Relaxed surfaces of HfZr2O (Pnna)

Miller indices refer to the conventional cell with roughly a = 5.7 Å, b = 5.2 Å, c = 9.8 Å. A slab's termination, or an adsorbate's site, needn't be the most stable one. Unless it was free, the lattice is the bulk crystal's, which may come from another functional.

A (210) slab (20 Hf, 20 O and 40 Zr atoms), relaxed in r2SCAN with the first 32 atoms held:
80
Lattice="9.7577 0 0 0 11.7722 0 0 0 26.3921" pbc="T T F"
O 4.07 4.3 11.455
O 5.688 10.186 11.455
Zr 4.069 2.249 12.458
Zr 0.81 2.296 12.483
Zr 5.689 8.135 12.458
Zr 8.948 8.182 12.483
Hf 7.318 2.227 12.554
Hf 2.439 8.113 12.554
O 8.949 0.678 12.695
O 0.809 6.564 12.695
Hf 2.439 5.016 12.836
Hf 7.318 10.902 12.836
Zr 8.948 4.947 12.906
Zr 5.689 4.994 12.932
Zr 0.81 10.833 12.906
Zr 4.069 10.88 12.932
O 5.688 2.943 13.934
O 4.07 8.829 13.934
Zr 5.689 0.892 14.937
Zr 4.069 6.778 14.937
Hf 2.439 0.87 15.033
Zr 8.948 0.939 14.962
Zr 0.81 6.825 14.962
Hf 7.318 6.756 15.033
O 8.949 5.208 15.174
O 0.809 11.094 15.174
Hf 7.318 3.659 15.315
Hf 2.439 9.545 15.315
Zr 0.81 3.59 15.385
Zr 4.069 3.637 15.41
Zr 5.689 9.523 15.41
Zr 8.948 9.476 15.385
O 8.841 3.397 7.546
Zr 4.081 5.033 7.531
O 0.917 9.283 7.546
Zr 5.677 10.92 7.531
Zr 0.797 4.966 7.631
Zr 8.961 10.852 7.631
Hf 7.315 4.928 7.73
Hf 2.443 10.814 7.73
Zr 0.691 1.788 7.983
Zr 4.108 1.803 8.009
Hf 7.319 1.778 8.011
Hf 2.439 7.664 8.011
Zr 5.65 7.689 8.009
Zr 9.067 7.674 7.983
O 5.691 5.669 9.004
O 4.067 11.555 9.004
Hf 2.414 3.605 10.023
Zr 5.676 3.612 9.982
Zr 8.931 3.632 9.997
Zr 0.827 9.518 9.997
Zr 4.082 9.498 9.982
Hf 7.343 9.491 10.023
O 0.826 2.022 10.217
O 8.932 7.908 10.217
Zr 8.949 0.425 10.43
Hf 2.446 0.493 10.375
Zr 5.682 0.453 10.445
Zr 0.808 6.312 10.43
Zr 4.075 6.339 10.445
Hf 7.312 6.379 10.375
O 4.077 1.557 16.393
O 5.681 7.443 16.393
Zr 9.042 5.463 17.405
Zr 0.715 11.349 17.405
Hf 2.476 5.379 17.532
Zr 5.693 5.401 17.47
Zr 4.065 11.287 17.47
Hf 7.282 11.265 17.532
Hf 2.402 2.285 17.65
Hf 7.356 8.171 17.65
Zr 8.873 2.301 17.699
Zr 0.884 8.187 17.699
O 0.864 3.823 17.816
O 8.894 9.709 17.816
Zr 5.648 2.158 17.924
Zr 4.11 8.044 17.924
O 5.699 0.209 18.601
O 4.059 6.095 18.601

A (210) slab (20 Hf, 20 O and 40 Zr atoms), relaxed in r2SCAN:
80
Lattice="9.7577 0 0 0 11.7722 0 0 0 27.3948" pbc="T T F"
O 4.064 11.53 7.822
Zr 4.146 9.561 8.432
O 0.9 2.046 8.562
Zr 8.938 3.603 8.629
Zr 5.7 3.698 8.552
O 8.878 7.933 8.565
Hf 2.419 3.613 8.746
Hf 7.337 9.445 8.735
Zr 0.854 9.452 8.687
Hf 2.473 0.487 8.873
Zr 5.712 0.476 8.921
Zr 9.059 0.419 8.981
Zr 0.7 6.297 8.998
Zr 4.104 6.328 9.045
Hf 7.319 6.312 9.032
O 4.066 4.3 10.023
O 5.66 10.228 9.989
Zr 4.107 2.229 10.94
Zr 0.832 2.276 11.006
Hf 7.351 2.259 11.035
Hf 2.416 8.106 11.032
Zr 5.691 8.152 10.988
Zr 8.927 8.162 11.019
O 8.946 0.672 11.203
O 0.826 6.536 11.231
Zr 8.958 4.944 11.435
Hf 2.451 5.004 11.403
Zr 0.811 10.839 11.434
Hf 7.305 10.923 11.364
Zr 5.684 4.979 11.463
Zr 4.066 10.877 11.469
O 5.681 2.935 12.483
O 4.072 8.833 12.46
Zr 4.073 6.775 13.45
Zr 5.696 0.892 13.458
Zr 8.963 0.94 13.46
Zr 0.816 6.825 13.481
Hf 2.43 0.88 13.561
Hf 7.324 6.765 13.567
O 8.944 5.21 13.697
O 0.814 11.091 13.698
Hf 7.328 3.65 13.834
Hf 2.434 9.537 13.828
Zr 0.794 3.589 13.935
Zr 4.062 3.637 13.937
Zr 5.685 9.526 13.945
Zr 8.941 9.477 13.914
O 4.077 1.595 14.912
O 5.686 7.468 14.935
Zr 5.692 5.425 15.926
Zr 4.074 11.322 15.932
Hf 2.453 5.378 16.031
Zr 8.947 5.462 15.961
Hf 7.307 11.298 15.992
Zr 0.8 11.358 15.959
O 0.811 3.857 16.192
O 8.932 9.766 16.163
Hf 2.406 2.271 16.36
Zr 8.926 2.253 16.389
Zr 0.831 8.14 16.376
Zr 4.066 8.149 16.407
Hf 7.341 8.196 16.363
Zr 5.651 2.301 16.455
O 5.692 0.229 17.371
O 4.097 6.074 17.406
Zr 0.699 4.111 18.413
Hf 2.439 9.989 18.363
Zr 5.654 9.973 18.35
Zr 9.058 10.004 18.396
Hf 7.285 4.042 18.522
Zr 4.046 4.054 18.474
Hf 7.339 0.916 18.648
Zr 8.904 6.85 18.708
Hf 2.42 6.857 18.66
Zr 4.057 0.831 18.843
Zr 0.819 0.927 18.766
O 8.858 2.483 18.833
O 0.88 8.368 18.83
Zr 5.611 6.74 18.963
O 5.694 4.772 19.573

A (113) slab (20 Hf, 20 O and 40 Zr atoms), relaxed in r2SCAN:
80
Lattice="7.6553 0 0 2.7923 15.0333 0 0 0 27.3784" pbc="T T F"
O 7.39 11.467 7.796
Hf 8.798 12.727 8.512
O 4.188 2.461 8.621
Hf 7.469 5.133 8.641
Zr 5.383 7.64 8.628
Zr 3.32 10.238 8.631
O 9.071 14.916 8.59
Zr 4.055 0.196 8.728
Zr 1.933 2.629 8.675
Zr 7.807 9.727 8.905
Hf 4.46 4.602 9.045
Zr 2.283 7.191 8.984
Hf 5.858 12.234 8.964
Zr 3.63 14.788 8.997
Zr 6.441 2.215 9.082
O 5.925 5.989 9.995
O 3.844 8.506 9.974
Hf 5.37 9.845 10.93
Hf 3.972 2.331 11.008
Zr 1.937 4.783 10.953
Zr 7.535 7.291 10.979
Zr 3.297 12.263 10.997
Zr 8.891 14.786 11.017
O 5.57 12.069 11.204
O 3.515 14.555 11.215
Zr 4.339 6.826 11.42
Hf 2.338 9.286 11.432
Zr 7.842 11.864 11.418
Hf 0.936 1.762 11.481
Zr 6.419 4.333 11.467
Zr 5.766 14.353 11.454
O 2.436 3.116 12.472
O 8.028 5.612 12.477
Hf 1.874 6.951 13.438
Hf 3.25 14.434 13.438
Zr 6.119 1.889 13.464
Zr 4.033 4.394 13.468
Zr 7.493 9.385 13.512
Zr 5.404 11.861 13.495
O 2.095 9.178 13.681
O 7.662 11.656 13.697
Zr 2.932 1.406 13.911
Zr 0.846 3.911 13.915
Hf 6.507 6.399 13.94
Zr 4.354 8.972 13.883
Zr 2.265 11.448 13.867
Hf 7.883 13.882 13.941
O 6.592 0.188 14.901
O 4.529 2.684 14.906
Zr 0.546 1.467 15.912
Hf 6.029 4.038 15.898
Zr 3.992 6.481 15.925
Hf 7.42 11.547 15.947
Zr 1.915 8.969 15.96
Zr 5.418 14.007 15.958
O 6.242 6.278 16.164
O 4.187 8.764 16.175
Zr 5.028 1.017 16.425
Hf 2.993 3.469 16.37
Zr 8.522 6.047 16.361
Zr 6.461 8.57 16.382
Hf 4.387 10.988 16.448
Zr 9.878 13.543 16.399
O 5.913 12.328 17.404
O 3.832 14.845 17.384
Hf 2.505 1.198 18.333
Zr 8.18 3.585 18.297
Zr 6.128 6.045 18.381
Hf 3.9 8.6 18.415
Zr 7.474 13.642 18.395
Zr 9.606 11.106 18.473
Hf 7.151 0.667 18.737
Zr 5.032 3.171 18.704
Zr 2.91 5.604 18.65
Zr 6.438 10.596 18.747
O 2.777 3.339 18.757
O 8.342 5.917 18.788
Zr 4.374 13.194 18.751
Hf 8.615 8.106 18.866
O 2.368 9.367 19.582

A (001) slab (8 Hf, 8 O and 16 Zr atoms), relaxed in r2SCAN:
32
Lattice="5.1633 0 0 0 5.6519 0 0 0 32.8981" pbc="T T F"
Zr 1.424 0.385 7.638
Zr 3.739 2.441 7.638
O 2.582 4.239 7.621
Hf 1.267 3.367 9.107
Hf 3.896 5.111 9.107
Zr 1.337 0.436 10.756
Zr 3.826 2.39 10.756
O 0 4.239 10.777
O 0 1.413 12.377
Zr 1.317 3.264 12.383
Zr 3.846 5.214 12.383
Hf 1.291 0.544 14.011
Hf 3.872 2.282 14.011
O 2.582 1.413 15.642
Zr 1.264 3.276 15.637
Zr 3.899 5.201 15.637
Zr 1.264 0.45 17.261
Zr 3.899 2.375 17.261
O 2.582 4.239 17.256
Hf 1.291 3.37 18.887
Hf 3.872 5.108 18.887
Zr 1.317 0.438 20.515
Zr 3.846 2.388 20.515
O 0 4.239 20.521
O 0 1.413 22.121
Zr 1.337 3.262 22.142
Zr 3.826 5.216 22.142
Hf 1.267 0.541 23.791
Hf 3.896 2.285 23.791
O 2.582 1.413 25.277
Zr 1.424 3.211 25.26
Zr 3.739 5.267 25.26

A (010) slab (8 Hf, 8 O and 16 Zr atoms), relaxed in r2SCAN:
32
Lattice="5.6519 0 0 0 9.7577 0 0 0 25.3267" pbc="T T F"
O 1.482 4.056 7.862
Hf 2.272 2.441 8.766
Zr 5.275 4.058 8.816
Zr 2.38 5.695 8.795
Zr 2.398 8.959 8.784
Zr 5.21 0.771 8.873
Hf 5.138 7.333 8.872
O 1.413 0.802 10.132
O 4.188 8.945 10.133
Hf 0.568 2.463 11.341
Zr 3.272 4.079 11.318
Zr 0.458 5.694 11.327
Zr 3.263 0.828 11.376
Hf 3.368 7.307 11.367
Zr 0.437 8.951 11.364
O 1.406 4.081 12.659
O 4.246 5.677 12.667
Zr 5.215 0.807 13.963
Hf 2.284 2.451 13.959
Zr 5.194 4.064 14
Zr 2.38 5.678 14.009
Hf 5.084 7.294 13.986
Zr 2.389 8.93 13.951
O 1.463 0.813 15.194
O 4.239 8.955 15.194
Zr 3.254 0.799 16.542
Hf 0.514 2.425 16.454
Zr 3.272 4.062 16.532
Zr 0.377 5.7 16.511
Zr 0.442 8.987 16.453
Hf 3.38 7.317 16.561
O 4.17 5.702 17.465

A (112) slab (16 Hf, 16 O and 32 Zr atoms), relaxed in r2SCAN with the first 27 atoms held:
64
Lattice="7.6553 0 0 -0.6902 12.3831 0 0 0 26.5576" pbc="T T F"
Zr 6.41 3.27 11.014
Hf 0.928 0.785 11.548
Zr 5.398 11.112 11.532
O 0.353 4.745 11.756
O 0.008 10.936 11.756
Zr -0.171 8.662 12.037
Zr 2.273 10.762 11.981
O 2.439 2.297 12.262
O 2.094 8.488 12.262
Hf 1.864 6.256 12.47
Zr 4.359 8.312 12.485
Zr 4.038 3.772 13.003
Hf 6.497 5.803 13.05
Zr 6.124 1.321 13.508
Zr 0.841 3.373 13.514
Zr 2.927 0.922 14.018
Hf -0.222 11.274 13.972
Zr 1.916 8.765 14.536
Hf 4.411 10.821 14.552
O 4.526 2.398 14.76
O 4.181 8.589 14.76
Zr 4.002 6.315 15.041
Zr 6.445 8.415 14.985
O 6.267 6.141 15.266
O 5.922 12.333 15.266
Hf 6.037 3.909 15.474
Zr 0.877 5.965 15.489
Zr 5.487 6.027 7.671
Zr 0.177 7.963 7.73
Hf -0.173 3.56 8.093
Zr 2.271 5.594 8.123
O 4.16 0.932 8.607
Zr 1.9 1.129 8.641
Hf 4.451 3.117 8.61
O 3.869 7.053 8.759
Zr 6.4 0.765 9.108
Zr 3.265 11.099 9.125
O 5.466 10.836 9.191
O 5.939 4.662 9.306
Hf 5.324 8.653 9.403
Zr 0.073 10.64 9.506
Zr -0.1 6.115 10.042
Hf 2.37 8.195 9.966
Zr 1.925 3.643 10.467
Zr 4.326 5.716 10.533
Hf 3.96 1.27 10.981
Zr 0.52 1.424 15.967
Hf 2.983 3.451 16.004
Zr 5.013 1.048 16.537
Zr 1.852 11.323 16.505
Hf 3.961 8.869 16.976
Zr 6.402 10.999 17.05
Zr 6.172 6.428 17.484
Hf 1.111 8.509 17.568
O 1.032 0.109 17.846
Zr 0.553 3.971 17.941
Zr 2.957 5.98 17.858
O 0.747 6.371 17.895
O 2.564 9.993 18.224
Hf 2.515 1.609 18.325
Zr 5.035 3.634 18.346
O 2.791 3.773 18.401
Hf 7.107 1.218 18.793
Zr 3.905 11.496 18.843

A (011) slab (12 Hf, 12 O and 24 Zr atoms), relaxed in r2SCAN with the first 20 atoms held:
48
Lattice="5.6519 0 0 0 11.0396 0 0 0 28.284" pbc="T T F"
Zr 5.201 1.332 11.656
Zr 0.451 6.852 11.656
O 1.413 4.805 12.064
O 4.239 10.325 12.064
Hf 2.28 2.76 12.442
Hf 3.372 8.28 12.442
O 1.413 0.715 12.82
O 4.239 6.235 12.82
Zr 5.201 4.188 13.228
Zr 0.451 9.707 13.228
Zr 3.277 0.1 13.985
Zr 2.375 5.62 13.985
Hf 0.546 1.552 14.724
Hf 5.106 7.072 14.724
Zr 3.277 3.005 15.462
Zr 2.375 8.525 15.462
Zr 0.451 4.437 16.22
Zr 5.201 9.957 16.22
O 1.413 2.39 16.628
O 4.239 7.91 16.628
O 4.333 1.315 7.751
O 1.319 6.835 7.751
Hf 2.207 5.096 8.054
Hf 3.445 10.616 8.054
O 1.562 3.059 8.338
O 4.09 8.579 8.338
Zr 0.551 1.188 8.636
Zr 5.101 6.707 8.636
Zr 3.372 2.445 9.416
Zr 2.28 7.964 9.416
Hf 0.554 3.984 10.148
Hf 5.098 9.503 10.148
Zr 3.288 5.423 10.898
Zr 2.364 10.943 10.898
Hf 2.272 0.324 17.047
Hf 3.38 5.844 17.047
O 4.246 3.794 17.364
O 1.406 9.313 17.364
Zr 5.188 1.758 17.781
Zr 0.464 7.278 17.781
Zr 2.364 3.19 18.562
Zr 3.288 8.71 18.562
Hf 5.18 4.631 19.273
Hf 0.472 10.151 19.273
Zr 3.288 0.563 19.941
Zr 2.364 6.083 19.941
Zr 0.46 1.957 20.58
Zr 5.192 7.476 20.58

A (103) slab (16 Hf, 16 O and 32 Zr atoms), relaxed in r2SCAN:
64
Lattice="5.1633 0 0 0 19.5629 0 0 0 26.2841" pbc="T T F"
O 0.19 0.762 7.72
O 2.391 10.543 7.72
Zr 1.236 5.651 8.505
Zr 1.346 15.433 8.505
Zr 1.205 2.39 8.553
Hf 1.347 9.024 8.558
Zr 1.376 12.172 8.553
Hf 1.235 18.805 8.558
Hf 3.861 0.729 9.206
Hf 3.884 10.51 9.206
Zr 3.848 4.042 9.472
Zr 3.805 7.307 9.5
Zr 3.897 13.823 9.472
Zr 3.94 17.089 9.5
O 5.161 5.705 10.332
O 0.001 8.951 10.307
O 2.584 15.486 10.332
O 2.581 18.733 10.307
Zr 1.246 0.775 11.282
Hf 1.277 4.139 11.318
Zr 1.279 7.298 11.318
Zr 1.336 10.556 11.282
Hf 1.304 13.92 11.318
Zr 1.303 17.079 11.318
Zr 3.904 2.463 12.185
Hf 3.853 5.632 12.197
Zr 3.837 9.007 12.183
Zr 3.841 12.244 12.185
Hf 3.892 15.414 12.197
Zr 3.908 18.788 12.183
O 2.593 0.827 13.118
O 5.152 10.609 13.118
O 2.571 4.04 13.166
O 0.011 13.821 13.166
Zr 1.26 2.404 14.1
Zr 1.255 5.642 14.101
Hf 1.271 9.016 14.088
Zr 1.322 12.186 14.1
Zr 1.326 15.423 14.101
Hf 1.31 18.798 14.088
Hf 3.886 0.729 14.967
Zr 3.917 4.092 15.002
Zr 3.86 7.351 14.966
Hf 3.859 10.51 14.967
Zr 3.828 13.874 15.002
Zr 3.885 17.132 14.966
O 2.583 5.697 15.977
O 2.579 8.944 15.952
O 5.162 15.479 15.977
O 0.002 18.725 15.952
Zr 1.315 0.825 16.813
Zr 1.224 7.341 16.784
Zr 1.266 10.607 16.813
Zr 1.358 17.123 16.784
Hf 1.302 4.138 17.078
Hf 1.28 13.92 17.078
Zr 3.958 2.477 17.731
Hf 3.928 5.625 17.726
Zr 3.787 12.258 17.731
Hf 3.817 15.406 17.726
Zr 3.818 8.997 17.779
Zr 3.927 18.779 17.779
O 4.973 4.105 18.564
O 2.772 13.887 18.564
